Relaxed structures from a DFT study of Al on Zn's site next to N on O's site in InGaZnO4 (P2/m)

They can include metastable forms and reference structures, such as a clean host or a free molecule. Learned potentials proposed many of the starting structures, and made any amorphous part.

A periodic cell (AlGa24In24NO95Zn23, charge +1, net moment 1 μB), relaxed in HSE06:
168
Lattice="-9.4983 3.2922 -8.6329 -2.0037 -9.8765 8.6329 -7.7547 6.5843 8.6329" pbc="T T T"
O -11.436 4.911 -5.451
O -8.61 3.282 -5.325
In -7.623 1.655 -4.297
In -10.491 3.297 -4.282
In -10.495 0 -4.193
O -6.648 0.003 -3.308
O -12.401 3.289 -3.306
O -9.54 -1.662 -3.157
O -9.541 1.662 -3.157
Zn -12.447 -0.005 -1.278
Zn -6.684 0.004 -1.319
Ga -3.801 1.643 -1.253
Zn -12.446 3.295 -1.314
Zn -6.693 3.299 -1.322
Zn -12.455 6.582 -1.325
Ga -15.323 8.24 -1.256
Ga -9.546 -1.649 -1.204
Ga -9.549 1.655 -1.205
Ga -9.555 4.944 -1.234
O -10.462 -3.297 -1.034
O -10.458 0.002 -1.047
O -4.695 -0.014 -1.041
O -10.468 3.3 -1.032
O -7.697 -1.643 -0.913
O -7.7 1.649 -0.91
O -13.467 1.65 -0.916
O -13.485 4.933 -0.92
O -9.54 -4.948 0.939
O -3.727 -1.653 0.886
O -9.539 -1.648 0.929
O -9.545 1.647 0.935
O -3.789 1.637 0.928
O -9.548 4.942 0.939
O -15.326 4.978 0.921
O -15.321 8.19 0.919
O -12.543 -3.31 1.038
O -12.543 -0.006 1.038
O -1.053 -0.047 0.995
O -12.549 6.586 1.037
O -6.774 -3.293 1.052
O -6.782 0.006 1.065
O -12.545 3.298 1.061
O -6.794 3.298 1.066
Ga -7.695 -4.938 1.242
Ga -13.454 -1.659 1.243
Ga -7.691 -1.646 1.246
Ga -13.456 1.645 1.242
Ga -13.466 4.945 1.231
Zn -10.56 -6.592 1.319
Zn -10.562 -3.3 1.326
Zn -4.792 -3.292 1.31
Ga -1.932 -1.66 1.345
Zn -10.562 -0.002 1.339
Zn -4.797 -0.012 1.313
Ga -7.699 1.651 1.252
Zn -10.562 3.298 1.341
Zn -16.32 6.585 1.427
O -7.698 -4.938 3.188
O -13.45 -1.656 3.189
O -1.928 -1.68 3.23
O -7.702 -1.646 3.192
O -13.451 1.641 3.188
O -7.722 1.663 3.213
O -13.47 4.942 3.181
O -7.723 4.922 3.213
O -13.469 8.235 3.18
O -10.606 -3.294 3.312
O -4.834 -3.292 3.302
O -10.604 -0.003 3.321
O -4.844 -0.019 3.305
O -16.365 3.302 3.309
O -10.571 3.292 3.342
O -4.846 3.285 3.305
O -10.607 6.591 3.311
O -16.387 6.585 3.36
In -6.754 -6.582 4.307
In -9.628 -4.937 4.31
In -3.887 -4.934 4.348
In -12.504 -3.297 4.317
In -6.752 -3.294 4.306
In -15.377 -1.653 4.312
In -9.63 -1.651 4.322
In -3.886 -1.651 4.346
In -12.509 -0.008 4.315
In -6.754 -0.006 4.306
In -15.38 1.641 4.308
In -9.635 1.636 4.346
In -3.872 1.638 4.301
In -12.509 3.292 4.295
In -6.75 3.29 4.295
In -15.378 4.932 4.336
In -9.636 4.951 4.338
In -12.512 6.591 4.3
O -8.652 -6.577 5.322
O -2.902 -6.584 5.326
O -14.405 -3.305 5.319
O -8.651 -3.293 5.32
O -14.406 -0.007 5.321
O -8.65 -0.003 5.328
O -14.403 3.285 5.318
O -5.808 -8.226 5.433
O -11.551 -4.935 5.45
O -5.81 -4.936 5.445
O -2.918 -3.293 5.358
O -5.809 -1.652 5.444
O -11.558 -1.648 5.447
O -17.302 1.639 5.444
O -11.57 1.648 5.434
O -5.809 1.644 5.426
O -11.573 4.939 5.427
O -8.649 3.293 5.45
Zn -2.945 -6.599 7.32
Zn -8.699 -3.288 7.306
Zn -14.446 0.001 7.308
Zn -8.692 0.015 7.317
Zn -14.449 3.292 7.306
Al -8.766 3.291 7.291
Zn -8.688 6.565 7.308
Ga -5.81 -4.943 7.396
Ga -5.809 -1.657 7.392
Ga -11.559 -1.645 7.39
Ga -17.303 1.649 7.391
Ga -5.827 1.63 7.374
Ga -11.554 1.659 7.374
Ga -11.552 4.926 7.37
O -9.67 1.773 7.543
N -6.87 3.289 7.493
O -9.67 4.811 7.537
O -6.717 -6.592 7.594
O -12.474 -3.288 7.595
O -6.721 -3.297 7.6
O -18.216 0.011 7.597
O -12.453 0.015 7.594
O -6.716 -0.015 7.599
O -12.47 3.294 7.598
O -3.963 -8.258 7.7
O -3.968 -4.953 7.707
O -9.715 -4.933 7.716
O -15.485 -1.642 7.705
O -9.712 -1.63 7.71
O -15.462 1.65 7.71
O -11.484 1.652 9.519
O -8.787 3.292 9.539
O -5.797 -4.94 9.564
O -11.55 -1.639 9.561
O -5.803 -1.641 9.575
O -8.812 0.044 9.629
O -8.805 -3.286 9.695
O -14.544 -0.004 9.67
Ga -3.954 -8.249 9.869
Zn -6.812 -6.589 9.948
Ga -9.712 -4.935 9.882
Ga -15.465 -1.649 9.863
Ga -9.709 -1.634 9.868
Zn -12.559 0.012 9.944
Zn -12.571 -3.286 9.953
Zn -6.818 -3.295 9.954
Zn -6.817 0.006 9.953
Ga -9.689 1.659 9.977
O -9.698 -1.622 11.815
O -6.86 -3.298 11.945
O -12.6 0.02 11.935
O -9.683 1.68 11.862
In -8.759 -3.288 12.936
In -11.633 -1.637 12.937
In -8.749 -0.005 12.981
O -10.654 -3.282 13.95
O -7.817 -4.948 14.062

A periodic cell (AlGa24In24NO95Zn23), relaxed in HSE06:
168
Lattice="-9.4983 3.2922 -8.6329 -2.0037 -9.8765 8.6329 -7.7547 6.5843 8.6329" pbc="T T T"
O -11.466 4.956 -5.402
O -8.589 3.275 -5.327
In -10.493 -0.001 -4.34
In -7.629 1.644 -4.284
In -10.498 3.289 -4.329
O -6.666 0.001 -3.266
O -12.384 3.257 -3.314
O -9.557 -1.639 -3.191
O -9.554 1.637 -3.189
Zn -12.449 -0.001 -1.337
Zn -6.694 0.001 -1.276
Zn -12.451 3.303 -1.314
Zn -6.693 3.305 -1.305
Ga -15.286 8.222 -1.258
Ga -9.562 -1.645 -1.239
Ga -9.563 1.649 -1.241
Ga -3.793 1.657 -1.201
Ga -9.579 4.945 -1.239
O -13.417 5.034 -1.246
Al -12.471 6.584 -1.216
O -10.468 -3.292 -1.045
O -10.471 0.001 -1.033
O -4.705 0.004 -1.037
O -10.473 3.292 -1.041
O -7.72 -1.655 -0.919
O -13.462 1.649 -0.929
O -7.721 1.657 -0.914
N -12.528 6.585 0.785
O -9.549 -4.933 0.937
O -9.552 -1.645 0.935
O -3.785 -1.646 0.933
O -9.559 1.662 0.933
O -3.789 1.654 0.938
O -15.214 4.926 0.867
O -9.564 4.979 0.892
O -15.212 8.242 0.869
O -6.797 -3.309 1.041
O -6.792 -0.002 1.039
O -12.574 3.336 0.993
O -12.548 -3.283 1.066
O -12.558 0.005 1.07
O -1.029 0.009 1.07
O -6.787 3.303 1.054
Ga -7.707 -4.963 1.239
Ga -7.707 -1.656 1.241
Ga -1.931 -1.649 1.239
Ga -13.457 1.668 1.238
Ga -7.711 1.653 1.234
Zn -10.535 -6.601 1.311
Zn -10.569 -3.292 1.34
Zn -4.81 -3.305 1.316
Ga -13.46 -1.643 1.284
Zn -10.572 0.006 1.318
Zn -10.581 3.321 1.311
Zn -16.261 6.583 1.287
Zn -4.806 0.005 1.35
Ga -13.398 5.011 1.355
O -7.694 -4.96 3.187
O -13.473 -1.662 3.235
O -7.703 -1.652 3.186
O -1.943 -1.653 3.182
O -7.714 1.646 3.175
O -13.444 1.675 3.184
O -7.727 4.942 3.171
O -10.616 -3.295 3.329
O -4.854 -3.296 3.303
O -10.609 0 3.31
O -4.847 0.011 3.33
O -16.348 3.312 3.3
O -10.621 3.304 3.304
O -13.441 4.962 3.258
O -16.328 6.586 3.29
O -13.441 8.212 3.26
O -4.817 3.293 3.365
O -10.624 6.587 3.357
In -9.629 -4.943 4.311
In -3.876 -4.942 4.303
In -6.752 -3.297 4.31
In -3.876 -1.652 4.309
In -9.634 -1.649 4.319
In -12.508 0.005 4.305
In -6.76 -0.004 4.307
In -9.634 1.647 4.305
In -15.381 1.655 4.301
In -6.766 3.294 4.288
In -15.385 4.944 4.347
In -9.631 4.939 4.324
In -6.747 -6.579 4.355
In -12.512 -3.292 4.371
In -15.387 -1.644 4.422
In -3.883 1.646 4.42
In -12.501 3.29 4.352
In -12.495 6.587 4.428
O -8.657 -6.578 5.338
O -2.901 -6.58 5.317
O -8.648 -3.298 5.315
O -2.896 -3.299 5.308
O -14.39 0.04 5.318
O -8.659 -0.002 5.316
O -14.411 3.292 5.336
O -8.663 3.29 5.314
O -11.547 -4.955 5.446
O -5.796 -4.935 5.445
O -5.806 -1.652 5.437
O -11.552 -1.634 5.449
O -11.552 1.644 5.449
O -5.864 1.645 5.422
O -17.313 1.655 5.432
O -5.791 -8.214 5.48
O -14.387 -3.293 5.467
O -11.544 4.924 5.483
Zn -2.949 -6.579 7.312
Zn -8.691 -3.293 7.303
Zn -14.452 -0.013 7.318
Zn -8.693 -0.005 7.305
Zn -14.451 3.281 7.324
Zn -8.688 3.291 7.302
Zn -8.685 6.591 7.313
Ga -5.8 -4.937 7.401
O -15.421 -1.741 7.383
Ga -11.579 -1.655 7.395
Ga -5.807 -1.65 7.383
Ga -17.313 1.65 7.379
Ga -11.554 1.639 7.395
Ga -5.788 1.654 7.375
Ga -11.548 4.936 7.43
O -12.592 -3.293 7.452
O -6.717 -6.576 7.596
O -6.715 -3.294 7.589
O -18.202 -0.005 7.59
O -12.473 -0.001 7.6
O -6.702 0.004 7.583
O -12.466 3.285 7.607
O -6.713 3.293 7.601
O -3.95 -8.228 7.722
O -9.734 -4.925 7.705
O -3.96 -4.934 7.707
O -9.728 -1.655 7.692
O -15.474 1.631 7.704
O -9.711 1.647 7.706
O -9.697 4.941 7.725
O -11.557 -1.689 9.525
O -5.795 -4.939 9.571
O -5.8 -1.648 9.565
O -14.574 -0.044 9.631
O -11.542 1.627 9.568
O -8.789 -3.29 9.676
O -8.786 -0.008 9.661
O -8.767 3.286 9.681
Ga -3.949 -8.223 9.914
Ga -9.722 -4.925 9.859
Ga -9.712 -1.652 9.86
Zn -12.577 -0.028 9.94
Zn -6.793 0.017 9.937
Ga -9.693 1.642 9.866
Zn -6.808 -6.577 10.007
Zn -12.661 -3.291 10.005
Zn -6.811 -3.294 9.976
Ga -15.4 -1.718 9.991
O -9.718 -1.64 11.81
O -9.699 1.642 11.814
O -12.619 -0.01 11.935
O -6.852 -3.301 11.962
In -8.766 -3.288 12.929
In -8.756 0.002 12.938
In -11.632 -1.642 12.959
O -10.654 -3.288 13.958
O -7.87 -4.935 14.054

A periodic cell (AlGa24In24NO95Zn23, charge +1, net moment 1 μB), relaxed in DD-r2SCAN (24.7% exact exchange):
168
Lattice="-9.4467 3.2725 -8.5453 -1.9887 -9.8174 8.5453 -7.7065 6.545 8.5453" pbc="T T T"
O -11.372 4.882 -5.406
O -8.563 3.262 -5.282
In -7.582 1.645 -4.258
In -10.438 0 -4.155
In -10.434 3.277 -4.246
O -6.611 0.003 -3.277
O -12.331 3.269 -3.277
O -9.488 -1.653 -3.129
O -9.488 1.654 -3.128
Zn -12.375 -0.006 -1.265
Zn -6.645 0.004 -1.303
Zn -12.373 3.275 -1.3
Zn -6.654 3.28 -1.307
Zn -12.383 6.543 -1.311
Ga -9.494 -1.64 -1.195
Ga -9.497 1.645 -1.194
Ga -3.783 1.634 -1.242
Ga -9.504 4.915 -1.223
Ga -15.235 8.193 -1.246
O -10.403 -3.278 -1.026
O -10.399 0.002 -1.041
O -4.669 -0.013 -1.034
O -10.409 3.28 -1.024
O -7.656 -1.633 -0.912
O -13.392 1.64 -0.916
O -7.659 1.64 -0.909
O -13.409 4.903 -0.92
O -9.484 -4.918 0.924
O -9.483 -1.638 0.914
O -3.705 -1.643 0.871
O -9.489 1.638 0.92
O -3.767 1.628 0.913
O -9.493 4.913 0.923
O -15.238 4.95 0.905
O -15.232 8.139 0.902
O -12.472 -3.29 1.017
O -6.736 -3.273 1.031
O -12.471 -0.007 1.018
O -6.744 0.006 1.043
O -1.047 -0.047 0.974
O -12.475 3.279 1.04
O -6.756 3.279 1.044
O -12.478 6.546 1.016
Ga -7.65 -4.908 1.216
Ga -13.375 -1.649 1.218
Ga -7.646 -1.636 1.221
Ga -13.377 1.635 1.217
Ga -7.653 1.641 1.226
Ga -13.388 4.915 1.206
Zn -10.501 -6.553 1.29
Zn -10.503 -3.28 1.297
Zn -4.768 -3.272 1.282
Ga -1.92 -1.65 1.314
Zn -10.504 -0.002 1.31
Zn -4.771 -0.013 1.285
Zn -10.505 3.279 1.311
Zn -16.228 6.546 1.404
O -7.653 -4.908 3.146
O -13.372 -1.646 3.146
O -7.657 -1.636 3.149
O -13.373 1.631 3.146
O -13.393 4.913 3.139
O -13.391 8.186 3.138
O -1.915 -1.671 3.186
O -7.677 1.652 3.169
O -7.678 4.894 3.169
O -10.545 -3.273 3.268
O -4.806 -3.273 3.257
O -10.543 -0.002 3.276
O -4.816 -0.019 3.26
O -16.27 3.283 3.263
O -10.511 3.273 3.295
O -4.819 3.265 3.26
O -16.293 6.546 3.32
O -10.546 6.552 3.266
In -3.849 1.628 4.249
In -12.436 3.272 4.243
In -6.711 3.271 4.242
In -12.439 6.551 4.249
In -6.714 -6.542 4.256
In -9.572 -4.908 4.258
In -3.863 -4.905 4.296
In -12.431 -3.278 4.265
In -6.712 -3.274 4.256
In -15.288 -1.643 4.26
In -9.574 -1.64 4.272
In -3.862 -1.642 4.294
In -12.436 -0.008 4.264
In -6.714 -0.006 4.255
In -15.29 1.632 4.256
In -9.579 1.627 4.292
In -15.288 4.903 4.287
In -9.579 4.922 4.285
O -8.6 -6.537 5.265
O -2.884 -6.544 5.267
O -14.321 -3.285 5.26
O -8.6 -3.273 5.262
O -2.902 -3.273 5.301
O -14.322 -0.007 5.263
O -8.598 -0.001 5.271
O -14.318 3.264 5.261
O -5.774 -8.176 5.374
O -11.483 -4.905 5.39
O -5.777 -4.906 5.385
O -11.491 -1.638 5.387
O -5.775 -1.642 5.384
O -17.201 1.63 5.383
O -11.502 1.639 5.375
O -5.774 1.634 5.365
O -8.6 3.273 5.388
O -11.505 4.91 5.368
Zn -2.925 -6.559 7.246
Zn -8.646 -3.268 7.233
Zn -14.359 0.001 7.235
Zn -8.639 0.015 7.243
Zn -14.361 3.273 7.233
Al -8.714 3.272 7.219
Zn -8.636 6.526 7.235
Ga -5.776 -4.913 7.318
Ga -11.493 -1.636 7.313
Ga -5.775 -1.647 7.315
Ga -17.202 1.64 7.314
Ga -11.487 1.648 7.298
Ga -5.79 1.619 7.297
Ga -11.486 4.898 7.294
N -6.826 3.27 7.41
O -6.677 -6.552 7.514
O -12.401 -3.268 7.514
O -6.68 -3.277 7.519
O -18.109 0.011 7.516
O -12.38 0.014 7.513
O -6.675 -0.015 7.518
O -9.615 1.761 7.466
O -12.395 3.274 7.517
O -9.614 4.784 7.459
O -3.939 -8.207 7.613
O -9.659 -4.903 7.63
O -3.944 -4.924 7.621
O -15.393 -1.632 7.618
O -9.656 -1.621 7.623
O -15.373 1.64 7.624
O -11.414 1.643 9.417
O -8.73 3.273 9.431
O -5.76 -4.911 9.46
O -11.479 -1.629 9.458
O -5.765 -1.632 9.471
O -8.758 0.044 9.521
O -8.751 -3.266 9.585
O -14.457 -0.004 9.562
Ga -3.926 -8.199 9.756
Zn -6.772 -6.55 9.831
Ga -9.652 -4.905 9.768
Zn -12.498 -3.266 9.836
Zn -6.778 -3.275 9.837
Ga -15.372 -1.638 9.751
Ga -9.648 -1.624 9.755
Zn -12.485 0.013 9.828
Zn -6.776 0.006 9.835
Ga -9.628 1.65 9.857
O -9.638 -1.611 11.685
O -9.622 1.672 11.73
O -6.816 -3.277 11.812
O -12.524 0.02 11.802
In -8.704 -3.268 12.797
In -11.562 -1.627 12.799
In -8.695 -0.004 12.841
O -10.588 -3.263 13.805
O -7.768 -4.917 13.913

A periodic cell (AlGa24In24NO95Zn23), relaxed in DD-r2SCAN (24.7% exact exchange):
168
Lattice="-9.4467 3.2725 -8.5453 -1.9887 -9.8174 8.5453 -7.7065 6.545 8.5453" pbc="T T T"
O -11.402 4.925 -5.356
O -8.541 3.254 -5.281
In -10.435 -0.002 -4.3
In -10.439 3.269 -4.291
In -7.587 1.634 -4.241
O -12.313 3.236 -3.281
O -9.505 -1.629 -3.158
O -6.63 0.001 -3.231
O -9.502 1.627 -3.158
Zn -12.377 0 -1.318
Zn -6.655 0 -1.257
Zn -12.38 3.284 -1.297
Zn -6.654 3.285 -1.287
Ga -9.509 -1.635 -1.223
Ga -9.512 1.64 -1.226
Ga -3.774 1.646 -1.186
Ga -9.526 4.917 -1.228
O -13.342 5.003 -1.243
Al -12.398 6.545 -1.211
Ga -15.2 8.173 -1.245
O -10.408 -3.272 -1.033
O -10.411 0.002 -1.022
O -4.678 0.002 -1.027
O -10.413 3.274 -1.031
O -7.677 -1.646 -0.915
O -13.388 1.639 -0.925
O -7.679 1.647 -0.909
N -12.456 6.546 0.776
O -9.492 -4.904 0.925
O -9.495 -1.635 0.922
O -3.762 -1.638 0.923
O -3.766 1.643 0.925
O -9.504 1.654 0.92
O -15.123 4.895 0.855
O -9.508 4.951 0.88
O -15.121 8.192 0.857
O -12.476 -3.264 1.047
O -6.757 -3.29 1.024
O -6.753 -0.002 1.021
O -12.503 3.318 0.975
O -6.749 3.284 1.036
O -12.486 0.007 1.051
O -1.023 0.008 1.052
Ga -7.661 -4.935 1.217
Ga -7.66 -1.647 1.219
Ga -1.917 -1.641 1.217
Ga -7.666 1.644 1.212
Ga -13.378 1.658 1.215
Zn -10.476 -6.563 1.285
Zn -10.509 -3.272 1.311
Zn -4.784 -3.287 1.291
Ga -13.381 -1.632 1.258
Zn -10.512 0.007 1.292
Zn -4.779 0.004 1.325
Zn -10.523 3.303 1.286
Ga -13.319 4.98 1.336
Zn -16.167 6.543 1.263
O -7.647 -4.931 3.148
O -7.657 -1.643 3.146
O -1.93 -1.645 3.143
O -7.669 1.635 3.135
O -13.365 1.667 3.144
O -7.683 4.912 3.132
O -13.395 -1.651 3.192
O -13.363 4.93 3.223
O -13.363 8.164 3.225
O -10.553 -3.275 3.285
O -4.825 -3.277 3.263
O -10.546 0 3.266
O -4.818 0.012 3.289
O -16.253 3.293 3.259
O -10.56 3.285 3.263
O -4.788 3.273 3.323
O -16.231 6.546 3.25
O -10.562 6.547 3.32
In -6.726 3.274 4.238
In -6.707 -6.54 4.31
In -9.572 -4.914 4.261
In -3.852 -4.913 4.255
In -12.437 -3.273 4.317
In -6.712 -3.278 4.263
In -9.576 -1.638 4.27
In -3.853 -1.642 4.261
In -12.434 0.005 4.254
In -6.721 -0.004 4.258
In -15.291 1.645 4.253
In -9.577 1.637 4.256
In -12.428 3.269 4.307
In -15.295 4.914 4.302
In -9.574 4.909 4.279
In -15.296 -1.633 4.374
In -3.86 1.635 4.372
In -12.422 6.547 4.382
O -8.606 -6.538 5.285
O -2.883 -6.541 5.264
O -8.597 -3.279 5.26
O -2.878 -3.28 5.255
O -14.304 0.041 5.263
O -8.607 -0.002 5.261
O -14.326 3.271 5.283
O -8.612 3.269 5.26
O -5.756 -8.165 5.425
O -11.479 -4.926 5.386
O -5.761 -4.905 5.39
O -14.299 -3.273 5.404
O -11.484 -1.624 5.389
O -5.772 -1.642 5.381
O -17.211 1.645 5.376
O -11.484 1.632 5.392
O -5.831 1.636 5.365
O -11.475 4.893 5.428
Zn -2.928 -6.54 7.244
Zn -8.637 -3.273 7.233
Zn -14.365 -0.014 7.247
Zn -8.638 -0.005 7.234
Zn -8.632 3.27 7.232
Zn -8.63 6.551 7.245
Ga -5.767 -4.907 7.33
O -15.331 -1.73 7.299
Ga -11.51 -1.647 7.319
Ga -5.773 -1.64 7.31
Ga -17.212 1.639 7.307
Ga -11.487 1.627 7.322
Ga -5.754 1.643 7.3
Zn -14.363 3.26 7.255
O -12.514 -3.273 7.372
Ga -11.48 4.905 7.357
O -6.676 -6.537 7.519
O -6.674 -3.273 7.511
O -18.094 -0.005 7.514
O -12.398 -0.003 7.522
O -6.662 0.004 7.505
O -12.39 3.263 7.53
O -6.67 3.273 7.523
O -3.926 -8.18 7.641
O -9.677 -4.895 7.621
O -3.936 -4.904 7.626
O -9.67 -1.645 7.608
O -15.384 1.621 7.622
O -9.654 1.637 7.624
O -9.64 4.909 7.643
O -11.486 -1.681 9.427
O -5.758 -4.91 9.469
O -5.763 -1.638 9.465
O -14.488 -0.046 9.526
O -11.471 1.615 9.469
O -8.735 -3.27 9.57
O -8.732 -0.009 9.557
O -8.711 3.265 9.576
Ga -9.662 -4.895 9.75
Ga -3.922 -8.175 9.802
Ga -9.651 -1.642 9.751
Zn -12.503 -0.03 9.828
Zn -6.753 0.018 9.825
Ga -9.632 1.632 9.757
Zn -6.767 -6.538 9.894
Zn -12.582 -3.271 9.897
Zn -6.771 -3.275 9.862
Ga -15.307 -1.707 9.884
O -9.657 -1.63 11.684
O -9.638 1.632 11.688
O -6.808 -3.283 11.833
O -12.543 -0.011 11.807
In -8.711 -3.268 12.794
In -11.561 -1.633 12.826
In -8.701 0.001 12.804
O -10.587 -3.268 13.818
O -7.823 -4.906 13.909

A periodic cell (AlGa24In24NO95Zn23, charge +1, net moment 1 μB), relaxed in r2SCAN:
168
Lattice="-9.5138 3.2959 -8.5977 -2.0024 -9.8877 8.5977 -7.7605 6.5918 8.5977" pbc="T T T"
O -11.454 4.918 -5.443
O -8.625 3.289 -5.324
In -7.636 1.656 -4.296
In -10.508 3.3 -4.274
In -10.51 0 -4.192
O -6.661 0.003 -3.296
O -12.419 3.293 -3.291
O -9.552 -1.663 -3.151
O -9.553 1.663 -3.151
Zn -12.462 -0.005 -1.274
Zn -6.695 0.005 -1.314
Zn -12.461 3.299 -1.306
Zn -6.703 3.303 -1.315
Zn -12.471 6.589 -1.315
Ga -9.562 -1.65 -1.203
Ga -3.812 1.647 -1.245
Ga -9.565 1.656 -1.203
Ga -9.572 4.948 -1.227
Ga -15.347 8.244 -1.248
O -10.481 -3.3 -1.031
O -10.477 0.002 -1.045
O -4.711 -0.012 -1.036
O -10.487 3.302 -1.029
O -7.707 -1.643 -0.916
O -13.483 1.652 -0.919
O -7.711 1.651 -0.914
O -13.502 4.938 -0.921
O -9.554 -4.951 0.924
O -3.738 -1.652 0.874
O -9.554 -1.648 0.918
O -9.559 1.649 0.924
O -3.798 1.641 0.914
O -9.563 4.946 0.926
O -15.345 4.979 0.917
O -15.34 8.203 0.914
O -12.554 -3.312 1.017
O -6.78 -3.295 1.031
O -12.552 -0.007 1.019
O -6.788 0.007 1.045
O -1.05 -0.044 0.972
O -12.554 3.301 1.042
O -6.799 3.301 1.046
O -12.559 6.593 1.017
Ga -7.703 -4.942 1.219
Ga -13.468 -1.66 1.221
Ga -7.699 -1.647 1.224
Ga -13.469 1.646 1.221
Ga -7.707 1.653 1.231
Ga -13.478 4.949 1.211
Zn -10.576 -6.596 1.293
Zn -10.577 -3.301 1.302
Zn -4.803 -3.295 1.287
Ga -1.936 -1.657 1.314
Zn -10.576 -0.002 1.316
Zn -4.807 -0.01 1.29
Zn -10.576 3.301 1.319
Zn -16.343 6.593 1.38
O -7.708 -4.943 3.161
O -13.466 -1.658 3.163
O -1.931 -1.681 3.199
O -7.712 -1.647 3.166
O -13.467 1.643 3.163
O -7.732 1.665 3.188
O -13.482 4.947 3.156
O -7.733 4.928 3.188
O -13.482 8.245 3.153
O -10.619 -3.296 3.281
O -4.84 -3.295 3.269
O -10.616 -0.001 3.292
O -4.85 -0.018 3.274
O -16.385 3.303 3.275
O -10.582 3.296 3.313
O -4.853 3.289 3.274
O -16.408 6.593 3.315
O -10.618 6.597 3.282
In -6.761 -6.588 4.283
In -9.639 -4.943 4.284
In -3.89 -4.94 4.32
In -12.519 -3.301 4.292
In -6.76 -3.297 4.282
In -15.396 -1.655 4.287
In -9.641 -1.652 4.298
In -3.889 -1.653 4.319
In -12.523 -0.008 4.291
In -6.761 -0.005 4.282
In -15.398 1.643 4.284
In -9.645 1.639 4.324
In -3.876 1.64 4.276
In -12.523 3.295 4.272
In -6.758 3.294 4.273
In -15.396 4.939 4.302
In -9.645 4.956 4.317
In -12.526 6.598 4.277
O -8.663 -6.586 5.301
O -2.904 -6.59 5.306
O -14.422 -3.308 5.301
O -8.661 -3.297 5.301
O -2.92 -3.296 5.336
O -14.423 -0.007 5.303
O -8.659 -0.003 5.313
O -14.42 3.29 5.298
O -5.814 -8.235 5.41
O -11.564 -4.94 5.425
O -5.816 -4.941 5.421
O -11.571 -1.65 5.424
O -5.815 -1.653 5.42
O -17.322 1.64 5.42
O -5.814 1.646 5.402
O -11.582 1.65 5.414
O -8.658 3.296 5.436
O -11.585 4.945 5.407
Zn -2.945 -6.604 7.292
Zn -8.707 -3.294 7.28
Zn -14.462 0 7.283
Zn -8.701 0.013 7.293
Ga -5.835 1.638 7.347
Ga -11.569 1.659 7.349
Zn -14.464 3.298 7.278
Al -8.769 3.295 7.283
Ga -11.568 4.934 7.345
Zn -8.697 6.575 7.285
Ga -5.818 -4.947 7.367
Ga -5.816 -1.657 7.365
Ga -11.575 -1.649 7.363
Ga -17.325 1.651 7.364
O -9.68 1.771 7.523
N -6.874 3.293 7.48
O -9.68 4.82 7.516
O -6.73 -6.597 7.564
O -12.493 -3.293 7.566
O -6.733 -3.299 7.571
O -18.241 0.009 7.569
O -12.473 0.013 7.565
O -6.726 -0.013 7.572
O -12.488 3.298 7.569
O -3.965 -8.263 7.662
O -3.969 -4.957 7.669
O -9.724 -4.939 7.679
O -15.501 -1.645 7.669
O -9.721 -1.635 7.673
O -15.477 1.653 7.671
O -5.803 -4.946 9.516
O -11.563 -1.642 9.514
O -5.807 -1.645 9.526
O -11.501 1.653 9.473
O -8.792 3.297 9.48
O -8.807 -3.292 9.641
O -14.553 -0.003 9.613
O -8.815 0.041 9.573
Ga -3.954 -8.255 9.811
Ga -9.719 -4.942 9.826
Ga -15.476 -1.65 9.807
Ga -9.716 -1.639 9.812
Zn -6.82 -6.596 9.889
Zn -12.584 -3.292 9.896
Zn -6.825 -3.299 9.895
Zn -12.574 0.011 9.886
Zn -6.823 0.003 9.893
Ga -9.697 1.658 9.909
O -9.706 -1.624 11.754
O -9.691 1.682 11.796
O -6.863 -3.302 11.878
O -12.612 0.019 11.868
In -8.765 -3.292 12.877
In -11.644 -1.639 12.879
In -8.756 -0.004 12.919
O -10.662 -3.286 13.899
O -7.822 -4.953 14.003
